Relaxed crystal structures

Hg2SO4 (P2/c), relaxed in r2SCAN+rVV10:
{"group": "P2/c", "cell": {"a": 6.309, "b": 4.366, "c": 8.332, "beta": 92.38}, "sites": [["Hg", "4g", 0.1911, 0.0611, 0.9733], ["S", "2f", 0.5, 0.5598, 0.25], ["O", "4g", 0.6961, 0.3811, 0.2595], ["O", "4g", 0.5025, 0.7657, 0.1043]]}

Cs2S2O5 (P21/m), relaxed in r2SCAN+rVV10:
{"group": "P2_1/m", "cell": {"a": 6.991, "b": 6.862, "c": 7.72, "beta": 107.7}, "sites": [["Cs", "2e", 0.1824, 0.25, 0.9519], ["Cs", "2e", 0.5768, 0.25, 0.6156], ["S", "2e", 0.7266, 0.25, 0.202], ["S", "2e", 0.0456, 0.25, 0.39], ["O", "2e", 0.7534, 0.25, 0.0198], ["O", "4f", 0.6265, 0.0722, 0.2382], ["O", "4f", 0.119, 0.0707, 0.3189]]}

HfOS (P213), relaxed in r2SCAN+rVV10:
{"group": "P2_13", "cell": {"a": 5.663}, "sites": [["Hf", "4a", 0.0699, 0.0699, 0.0699], ["S", "4a", 0.3321, 0.3321, 0.3321], ["O", "4a", 0.655, 0.655, 0.655]]}

TeS2O8 (P-1), relaxed in r2SCAN+rVV10:
{"group": "P-1", "cell": {"a": 4.738, "b": 10.979, "c": 6.903, "alpha": 88.53, "beta": 100.09, "gamma": 125.47}, "sites": [["Te", "2i", 0.0569, 0.2482, -0.0391], ["S", "2i", 0.3894, 0.6321, 0.294], ["S", "2i", 0.4234, 0.0999, 0.2383], ["O", "2i", 0.3949, 0.5992, 0.4936], ["O", "2i", 0.5989, 0.1379, 0.4378], ["O", "2i", 0.3234, 0.5227, 0.1435], ["O", "2i", 0.6541, 0.2127, 0.1032], ["O", "2i", 0.0898, 0.085, 0.1897], ["O", "2i", 0.646, 0.0502, 0.8336], ["O", "2i", 0.2659, 0.2201, 0.7325], ["O", "2i", 0.9034, 0.341, 0.7629]]}

TeS2O8 (C2/c), relaxed in r2SCAN+rVV10:
{"group": "C2/c", "cell": {"a": 16.577, "b": 5.347, "c": 9.387, "beta": 135.06}, "sites": [["Te", "4e", 0, 0.9281, 0.25], ["S", "8f", 0.1067, 0.2791, 0.5534], ["O", "8f", 0.0226, 0.2039, 0.133], ["O", "8f", 0.1315, 0.2501, 0.7348], ["O", "8f", 0.1585, 0.0691, 0.5278], ["O", "8f", 0.1282, 0.5224, 0.5231]]}

TeS2O8 (C2), relaxed in r2SCAN+rVV10:
{"group": "C2", "cell": {"a": 8.052, "b": 5.057, "c": 9.125, "beta": 128.43}, "sites": [["Te", "2a", 0, 0.995, 0], ["S", "4c", 0.9715, 0.3965, 0.2662], ["O", "4c", 0.0832, 0.2561, 0.1918], ["O", "4c", 0.813, 0.5862, 0.1016], ["O", "4c", 0.1335, 0.5417, 0.425], ["O", "4c", 0.8443, 0.2079, 0.2754]]}

Sn(SO4)2 (P-3), relaxed in r2SCAN+rVV10:
{"group": "P-3", "cell": {"a": 4.837, "c": 6.833}, "sites": [["Sn", "1a", 0, 0, 0], ["S", "2d", "1/3", "2/3", 0.2586], ["O", "2d", "1/3", "2/3", 0.4648], ["O", "6g", 0.3102, 0.3677, 0.174]]}

Ge(SeO4)2 (P-3), relaxed in r2SCAN+D4:
{"group": "P-3", "cell": {"a": 4.825, "c": 6.883}, "sites": [["Ge", "1a", 0, 0, 0], ["Se", "2d", "1/3", "2/3", 0.2519], ["O", "2d", "1/3", "2/3", 0.4807], ["O", "6g", 0.3007, 0.3293, 0.1599]]}

Si2OS3 (P-4n2), relaxed in r2SCAN+rVV10:
{"group": "P-4n2", "cell": {"a": 7.847, "c": 8.398}, "sites": [["Si", "8i", 0.0853, 0.1931, 0.1373], ["S", "8i", 0.3001, 0.1151, 0.0002], ["S", "4e", 0, 0, 0.2956], ["O", "4f", 0.1523, 0.3477, 0.25]]}

Si2OS3 (C2), relaxed in r2SCAN+D4:
{"group": "C2", "cell": {"a": 9.643, "b": 5.598, "c": 5.166, "beta": 119.97}, "sites": [["Si", "4c", 0.1184, 0, 0.8849], ["S", "4c", 0.2274, 0.2673, 0.7577], ["S", "2b", 0, 0.7797, 0.5], ["O", "2a", 0, 0.1058, 0]]}

Si2OS3 (P-31m), relaxed in r2SCAN+rVV10:
{"group": "P-31m", "cell": {"a": 5.949, "c": 8.216}, "sites": [["Si", "4h", "1/3", "2/3", 0.1966], ["S", "6k", 0.3375, 0, 0.2939], ["O", "2c", "1/3", "2/3", 0]]}

Si2OS3 (P-31m), relaxed in r2SCAN:
{"group": "P-31m", "cell": {"a": 5.991, "c": 8.512}, "sites": [["Si", "4h", "1/3", "2/3", 0.1899], ["S", "6k", 0.3425, 0, 0.2847], ["O", "2c", "1/3", "2/3", 0]]}

Si2OS3 (R-3), relaxed in r2SCAN+rVV10:
{"group": "R-3", "cell": {"a": 5.955, "c": 24.474}, "sites": [["Si", "6c", 0, 0, 0.2674], ["Si", "6c", 0, 0, 0.3994], ["S", "18f", 0.3387, 0.0003, 0.0988], ["O", "6c", 0, 0, 0.3334]]}

Si2OS3 (P2/c), relaxed in r2SCAN+rVV10:
{"group": "P2/c", "cell": {"a": 4.728, "b": 6.029, "c": 10.595, "beta": 116.6}, "sites": [["Si", "4g", 0.1246, 0.9463, 0.139], ["S", "4g", 0.2297, 0.2189, 0.04], ["S", "2f", 0.5, 0.7185, 0.25], ["O", "2e", 0, 0.0362, 0.25]]}
